Relaxed surfaces of SiBeRb2Se2Te2 (C2/c)

Miller indices refer to the conventional cell with roughly a = 6.1 Å, b = 13.4 Å, c = 15.2 Å, beta = 125.0°. A slab's termination, or an adsorbate's site, needn't be the most stable one. Unless it was free, the lattice is the bulk crystal's, which may come from another functional.

A (021) slab (4 Be, 8 Rb, 8 Se, 4 Si and 8 Te atoms), relaxed in r2SCAN+rVV10:
32
Lattice="6 0 0 -0.0866 14.1893 0 0 0 26.5994" pbc="T T F"
Rb 2.16 12.637 8.208
Te 2.377 2.292 8.378
Se 0.612 9.203 8.509
Rb 0.56 5.632 8.566
Se 3.612 7.061 9.582
Te 5.252 13.88 9.908
Si 2.123 8.695 10.126
Be 5.116 8.672 10.088
Si 0.847 1.657 10.244
Be 3.834 1.673 10.3
Se 5.352 3.283 10.814
Te 3.631 10.584 10.76
Se 2.327 1.168 11.906
Te 0.632 7.919 11.976
Rb 2.463 4.694 12.377
Rb 0.734 11.892 12.686
Rb 5.266 1.646 13.913
Rb 3.537 8.844 14.222
Te 5.367 5.62 14.623
Se 3.673 12.37 14.693
Te 2.369 2.954 15.839
Se 0.648 10.255 15.786
Be 2.166 11.866 16.299
Si 5.153 11.882 16.355
Si 3.877 4.843 16.473
Be 0.884 4.866 16.511
Te 0.661 13.848 16.691
Se 2.388 6.477 17.017
Rb 5.44 7.907 18.034
Se 5.388 4.336 18.091
Te 3.623 11.246 18.221
Rb 3.84 0.901 18.392

A (130) slab (8 Be, 16 Rb, 16 Se, 8 Si and 16 Te atoms), relaxed in r2SCAN+rVV10 with the first 28 atoms held:
64
Lattice="11.3589 0 0 -4.2966 13.5234 0 0 0 28.5881" pbc="T T F"
Te -1.472 6.138 12.016
Rb 2.425 6.333 12.101
Be 4.684 11.159 12.294
Se 3.57 3.005 12.444
Rb -0.095 2.449 12.515
Te 7.507 2.687 12.503
Te 2.663 12.584 12.734
Rb -1.094 12.822 12.722
Se 6.599 12.266 12.793
Be 5.485 4.112 12.943
Rb 7.744 8.938 13.136
Te 0.282 9.133 13.22
Se 4.207 9.302 13.503
Si 2.278 10.438 13.935
Si 3.137 3.361 14.653
Se 1.209 4.497 15.085
Te 5.133 4.666 15.368
Rb 9.03 4.861 15.452
Be -0.07 9.687 15.645
Se 10.175 1.533 15.795
Rb 6.509 0.977 15.866
Te 2.753 1.215 15.854
Se 1.845 10.794 16.144
Te -2.091 11.112 16.085
Rb 5.511 11.35 16.073
Be 0.731 2.64 16.294
Rb 2.99 7.466 16.487
Te 6.887 7.661 16.572
Te 3.336 7.62 8.316
Si 1.268 6.482 8.439
Se -0.677 7.506 8.446
Rb 7.225 7.903 8.947
Te 0.896 4.195 9.11
Se 8.277 4.528 9.057
Se 4.439 0.076 9.249
Rb 4.573 3.507 9.238
Te 0.395 0.584 9.355
Rb 7.858 0.605 9.427
Be -1.77 12.897 9.366
Be -1.187 5.583 9.572
Rb 1.114 10.413 9.777
Te 4.998 10.654 9.862
Se -2.407 10.865 10.109
Si 7 11.974 10.557
Si 7.877 4.827 11.284
Se 5.937 5.952 11.698
Se -0.522 7.847 16.89
Si -2.461 8.972 17.304
Si 9.775 1.825 18.032
Se 7.823 2.934 18.479
Te 0.418 3.145 18.726
Rb 4.301 3.386 18.811
Be 6.603 8.216 19.016
Be 7.185 0.902 19.222
Rb -2.442 13.194 19.161
Te 5.021 13.215 19.234
Se 5.273 0.199 19.339
Rb 0.842 10.292 19.35
Se -2.862 9.271 19.531
Te 4.52 9.604 19.478
Rb -1.809 5.896 19.641
Se 6.093 6.293 20.142
Si 4.148 7.317 20.149
Te 2.08 6.179 20.273

A (132) slab (10 Be, 20 Rb, 20 Se, 10 Si and 20 Te atoms), relaxed in r2SCAN+rVV10:
80
Lattice="11.3589 0 0 5.2113 17.7793 0 0 0 29.255" pbc="T T F"
Te 12.759 16.29 8.103
Rb 8.905 16.181 8.217
Be 0.78 0.883 8.538
Se 5.394 16.523 8.501
Se 2.704 1.567 8.722
Te 9.972 2.006 8.831
Rb 6.125 1.915 9.065
Si 14.736 17.358 9.181
Rb 2.753 4.722 9.949
Te 10.43 5.358 10.092
Se 6.443 5.666 10.138
Si 10.806 7.732 10.286
Te 12.894 8.819 10.544
Rb 4.215 13.827 10.508
Be 12.416 15.945 10.532
Te 8.078 13.465 10.621
Se 8.866 8.683 10.686
Be 8.339 6.474 11.013
Se 12.018 13.763 10.998
Rb 5.443 8.777 11.36
Se 14.292 16.902 11.386
Te 10.353 16.985 11.575
Rb 6.714 17.463 11.645
Si 10.029 14.524 11.782
Si 6.005 5.126 12.314
Rb 9.389 2.502 12.558
Te 5.608 2.702 12.669
Se 1.676 3.07 12.779
Rb 10.737 10.932 12.833
Be 7.657 13.204 13.049
Se 4.072 6.031 13.131
Te 14.569 11.051 13.152
Te 7.997 6.083 13.474
Se 7.153 11.029 13.539
Be 3.607 3.869 13.626
Rb 12 6.33 13.647
Se 9.557 14.013 13.957
Te 5.633 14.402 13.979
Rb 13.216 14.818 14.079
Si 5.228 11.966 14.299
Si 1.239 2.577 14.956
Rb 9.822 17.505 15.176
Te 0.835 0.141 15.276
Se 8.269 0.53 15.298
Rb 5.827 8.213 15.608
Be 14.219 10.675 15.629
Se 10.673 3.514 15.716
Te 9.829 8.46 15.781
Te 3.258 3.492 16.103
Se 13.754 8.512 16.124
Be 10.169 1.339 16.206
Rb 7.089 3.611 16.422
Se 4.792 11.473 16.476
Te 12.219 11.841 16.586
Rb 8.438 12.041 16.697
Si 11.822 9.417 16.941
Si 7.797 0.019 17.473
Rb 4.964 14.86 17.61
Te 12.685 15.337 17.68
Rb 12.384 5.766 17.895
Se 8.746 15.421 17.869
Be 9.487 8.069 18.242
Se 5.809 0.78 18.257
Te 9.748 1.079 18.634
Se 8.961 5.86 18.569
Rb 2.253 0.716 18.747
Te 4.933 5.725 18.711
Be 10.622 16.377 18.723
Si 7.02 6.811 18.969
Se 11.384 8.877 19.117
Te 7.397 9.185 19.163
Rb 3.714 9.821 19.306
Si 8.302 14.965 20.074
Rb 11.701 12.628 20.19
Te 7.855 12.537 20.424
Se 15.123 12.976 20.533
Be 5.688 13.66 20.717
Se 6.285 15.8 20.754
Rb 14.133 16.141 21.038
Te 10.279 16.032 21.152

A (11-1) slab (4 Be, 8 Rb, 8 Se, 4 Si and 8 Te atoms), relaxed in r2SCAN+rVV10 with the first 12 atoms held:
32
Lattice="7.5515 0 0 1.1574 12.6672 0 0 0 26.4269" pbc="T T F"
Rb 6.607 9.274 11.53
Se 8.209 12.647 11.456
Se 0.858 6.242 11.785
Si 5.335 0.981 12.573
Rb 1.383 2.675 12.759
Te 4.684 12.019 13.095
Te 3.199 8.667 13.332
Rb 5.343 5.344 13.668
Si 1.391 7.038 13.854
Se 5.868 1.776 14.641
Rb 1.276 11.412 14.897
Se 7.226 8.039 14.971
Te 5.696 9.764 7.813
Rb 7.918 5.914 8.466
Si 4.034 8.51 8.922
Se 0.772 2.726 9.163
Rb 3.717 12.65 9.418
Se 2.064 9.239 9.596
Te 4.341 6.324 9.914
Be 6.851 1.852 10.225
Te 4.726 2.798 10.987
Be 2.512 7.613 11.171
Be 4.214 0.405 15.256
Te 1.999 5.221 15.44
Be 7.426 6.167 16.202
Te 2.385 1.695 16.513
Se 5.819 11.447 16.831
Rb 4.166 8.036 17.009
Se 5.954 5.292 17.264
Si 3.849 12.176 17.505
Rb 6.36 2.104 17.961
Te 2.188 10.922 18.614

A (131) slab (8 Be, 16 Rb, 16 Se, 8 Si and 16 Te atoms), relaxed in r2SCAN+rVV10 with the first 30 atoms held:
64
Lattice="11.3589 0 0 0.4573 15.3653 0 0 0 26.7956" pbc="T T F"
Rb 10.647 12.188 11.237
Te 3.185 12.361 11.362
Si 6.04 6.415 11.501
Se 9.045 0.145 11.628
Te 5.109 0.469 11.64
Rb 1.352 0.704 11.681
Se 7.109 12.463 11.675
Rb 9.412 3.823 12.165
Te 5.656 4.058 12.206
Se 1.719 4.382 12.217
Se 4.112 7.43 12.171
Si 5.181 13.478 12.344
Te 8.036 7.532 12.484
Rb 0.574 7.705 12.609
Be 3.634 5.353 12.946
Be 2.833 12.372 13.85
Rb 5.893 10.021 14.187
Te 9.79 10.193 14.312
Si 1.286 4.247 14.451
Se 2.356 10.295 14.625
Se 4.748 13.343 14.578
Te 0.812 13.667 14.59
Rb 8.414 13.902 14.63
Rb 4.658 1.656 15.115
Se 10.717 5.262 15.12
Te 0.902 1.891 15.155
Se 8.324 2.214 15.167
Si 0.427 11.31 15.294
Te 3.282 5.365 15.433
Rb 7.179 5.537 15.558
Te 7.918 14.515 8.422
Be 0.661 1.581 8.462
Se 2.57 2.34 8.496
Rb 4.013 14.558 8.452
Rb 6.041 2.71 8.748
Te 9.844 2.704 8.675
Se 0.546 14.814 8.721
Si 10.8 8.633 9.07
Rb 2.744 5.656 9.21
Te 10.41 6.255 9.217
Te 1.525 9.746 9.223
Se 6.443 6.598 9.259
Se 8.868 9.649 9.315
Si 9.447 0.333 9.367
Rb 5.432 9.855 9.922
Be 8.345 7.522 9.973
Be 7.6 14.555 10.861
Be 10.227 3.17 15.935
Be 9.482 10.203 16.822
Rb 1.035 7.87 16.874
Si 7.923 2.027 17.428
Se 8.959 8.076 17.481
Se 11.384 11.127 17.536
Te 4.942 7.979 17.572
Te 7.416 11.47 17.579
Rb 3.723 12.069 17.585
Si 7.027 9.093 17.726
Rb 11.785 15.016 18.048
Se 5.922 2.911 18.075
Te 7.983 15.021 18.121
Se 3.44 0.019 18.3
Be 5.349 0.779 18.334
Rb 2.455 3.167 18.344
Te 9.908 3.21 18.373

A (10-1) slab (8 Be, 16 Rb, 16 Se, 8 Si and 16 Te atoms), relaxed in r2SCAN+rVV10 with the first 20 atoms held:
64
Lattice="12.72 0 0 0 13.86 0 0 0 28.1809" pbc="T T F"
Be 8.509 1.863 12.63
Be 2.149 5.067 12.63
Si 8.509 8.745 12.63
Si 2.149 12.045 12.63
Se 6.982 3.04 13.822
Se 0.622 3.89 13.822
Te 6.723 7.424 13.753
Rb 0.135 8.812 13.79
Rb 6.495 11.978 13.79
Te 0.363 13.366 13.753
Te 9.609 0.494 14.428
Rb 3.477 1.882 14.39
Rb 9.837 5.048 14.39
Te 3.249 6.436 14.428
Se 9.35 9.97 14.359
Se 2.99 10.82 14.359
Si 7.822 1.815 15.551
Si 1.462 5.115 15.551
Be 7.822 8.793 15.551
Be 1.462 11.997 15.551
Rb 0.816 9.219 7.934
Rb 7.176 11.571 7.934
Te 11.107 0.817 8.31
Te 4.747 6.113 8.31
Se 10.257 10.077 8.267
Se 3.897 10.713 8.267
Be 9.398 9.192 9.854
Be 3.038 11.598 9.854
Si 9.65 1.578 9.987
Si 3.29 5.352 9.987
Te 7.501 0.662 10.641
Te 1.141 6.268 10.641
Rb 0.863 2.006 10.835
Rb 7.223 4.924 10.835
Se 7.656 10.036 10.974
Se 1.296 10.754 10.974
Rb 4.316 8.786 11.149
Rb 10.676 12.004 11.149
Te 10.238 7.434 11.389
Te 3.878 13.356 11.389
Se 10.173 3.049 11.553
Se 3.813 3.881 11.553
Se 6.158 9.979 16.628
Se 12.518 10.811 16.628
Te 6.094 0.504 16.792
Te 12.454 6.426 16.792
Rb 12.016 1.856 17.032
Rb 5.656 5.074 17.032
Se 8.676 3.106 17.207
Se 2.316 3.824 17.207
Rb 2.749 8.936 17.345
Rb 9.109 11.854 17.345
Te 8.831 7.592 17.54
Te 2.471 13.198 17.54
Si 6.681 8.508 18.194
Si 0.321 12.282 18.194
Be 6.934 2.262 18.327
Be 0.574 4.668 18.327
Se 6.075 3.147 19.914
Se 12.435 3.783 19.914
Te 5.225 7.747 19.87
Te 11.585 13.043 19.87
Rb 2.796 2.289 20.246
Rb 9.156 4.641 20.246

A (011) slab (6 Be, 12 Rb, 12 Se, 6 Si and 12 Te atoms), relaxed in r2SCAN+rVV10:
48
Lattice="6 0 0 2.9133 18.5852 0 0 0 30.9959" pbc="T T F"
Se 3.647 2.571 8.032
Rb 6.503 17.904 9.036
Te 6.698 4.678 9.48
Be 2.174 2.652 9.685
Si 5.184 2.699 9.667
Se 0.665 0.975 9.836
Te 2.416 14.857 10.04
Rb 3.685 6.213 10.747
Rb 2.274 11.267 10.988
Te 3.732 2.689 11.722
Si 6.879 14.843 12.006
Se 5.381 16.558 12.045
Be 3.865 14.873 12.061
Te 5.373 12.863 12.269
Se 6.799 7.93 12.389
Rb 8.435 18.372 13.047
Rb 6.674 4.377 13.382
Se 2.353 14.885 13.745
Te 3.794 10.002 13.996
Si 2.285 8.019 14.123
Be 5.292 7.978 14.089
Se 3.78 6.301 14.194
Te 2.39 1.396 14.893
Rb 6.868 11.873 15.499
Rb 5.219 16.054 15.497
Te 6.783 7.946 16.103
Se 5.393 3.042 16.802
Si 0.889 1.323 16.873
Be 3.881 1.364 16.906
Te 8.293 17.926 16.999
Se 3.734 13.042 17.251
Rb 2.499 4.965 17.614
Rb 3.652 9.556 17.949
Se 2.375 1.413 18.607
Te 6.713 15.064 18.727
Be 2.222 13.055 18.935
Se 6.706 11.369 18.951
Si 5.208 13.084 18.99
Te 5.441 6.653 19.273
Rb 3.812 16.66 20.008
Rb 5.488 3.129 20.249
Te 3.671 13.071 20.956
Se 2.508 8.367 21.16
Si 3.99 6.644 21.328
Be 6.999 6.69 21.311
Te 2.475 4.664 21.516
Rb 5.584 10.023 21.96
Se 5.526 6.772 22.964

A (152) slab (12 Be, 24 Rb, 24 Se, 12 Si and 24 Te atoms), relaxed in r2SCAN+rVV10 with the first 36 atoms held:
96
Lattice="15.3721 0 0 -2.646 16.3102 0 0 0 28.173" pbc="T T F"
Rb -0.852 13.69 11.965
Te 2.814 15.209 12.009
Te 7.834 8.75 12.057
Rb 11.5 10.269 12.101
Be 10.143 4.402 12.386
Si 1.975 5.794 12.742
Te 11.377 6.561 12.742
Se -0.185 10.112 12.676
Rb 3.102 11.406 12.836
Se 2.933 7.84 13.046
Se 8.053 4.952 13.073
Rb 7.883 1.386 13.284
Se 11.171 2.68 13.444
Te -0.392 6.231 13.378
Si 9.01 6.998 13.378
Be 0.843 8.39 13.733
Rb 14.858 2.523 14.018
Te 3.152 4.042 14.063
Te 5.526 13.893 14.11
Rb 9.192 15.412 14.155
Be 7.835 9.546 14.44
Se 12.879 15.255 14.729
Si -0.333 10.938 14.795
Te 9.069 11.705 14.795
Rb 3.44 0.239 14.889
Se 5.745 10.095 15.127
Se 0.625 12.984 15.099
Rb 5.575 6.53 15.337
Te 12.673 11.374 15.431
Si 6.702 12.141 15.431
Se 8.862 7.824 15.497
Be -1.465 13.533 15.787
Rb 12.55 7.667 16.072
Te 0.844 9.186 16.116
Te 5.864 2.727 16.164
Rb 9.53 4.246 16.208
Te 9.872 14.798 7.918
Rb -1.972 16.084 8.17
Se 1.852 16.073 8.547
Te -1.909 12.494 8.582
Be 12.374 10.316 8.79
Se 10.234 10.9 8.931
Rb 7.777 0.948 9.021
Si 4.01 11.828 9.142
Se 4.957 13.807 9.05
Se 13.181 8.47 9.173
Si 11.076 13.018 9.161
Rb 10.04 7.489 9.346
Te 1.627 12.164 9.278
Te 5.198 9.826 9.568
Be 2.812 14.396 9.629
Rb 1.147 8.54 9.915
Te 10.109 3.662 10
Rb 13.684 5.21 10.082
Be 9.889 15.584 10.242
Si 4.294 0.643 10.635
Se 2.155 4.984 10.614
Te 13.714 1.503 10.679
Se 5.257 2.685 10.945
Rb 7.668 12.479 10.97
Se 7.786 16.135 11.021
Rb 5.376 6.151 11.083
Te 1.941 1.073 11.34
Si 11.34 1.89 11.3
Se 10.918 13.855 11.298
Be 3.171 3.239 11.639
Be 5.507 14.696 16.534
Te 9.382 0.553 16.833
Se 13.132 4.08 16.875
Si 12.709 16.045 16.873
Rb 3.301 11.785 17.09
Se 0.892 1.801 17.152
Rb 1.009 5.457 17.203
Se 3.421 15.25 17.228
Te 12.982 0.122 17.494
Si 7.03 0.982 17.538
Se 6.522 12.952 17.559
Be 14.16 2.352 17.931
Rb 10.366 12.725 18.091
Te -1.432 14.273 18.173
Rb 7.53 9.395 18.258
Be 5.866 3.54 18.544
Te 3.479 8.11 18.605
Rb -1.363 10.446 18.827
Te 7.051 5.772 18.895
Si 12.974 4.918 19.012
Si 4.667 6.108 19.031
Se 10.868 9.466 19
Se 3.72 4.129 19.123
Rb 3.546 0.677 19.152
Se 13.815 7.035 19.242
Be 11.676 7.62 19.383
Se 6.825 1.862 19.626
Te 10.587 5.442 19.591
Rb 10.65 1.852 20.003
Te 14.178 3.138 20.255
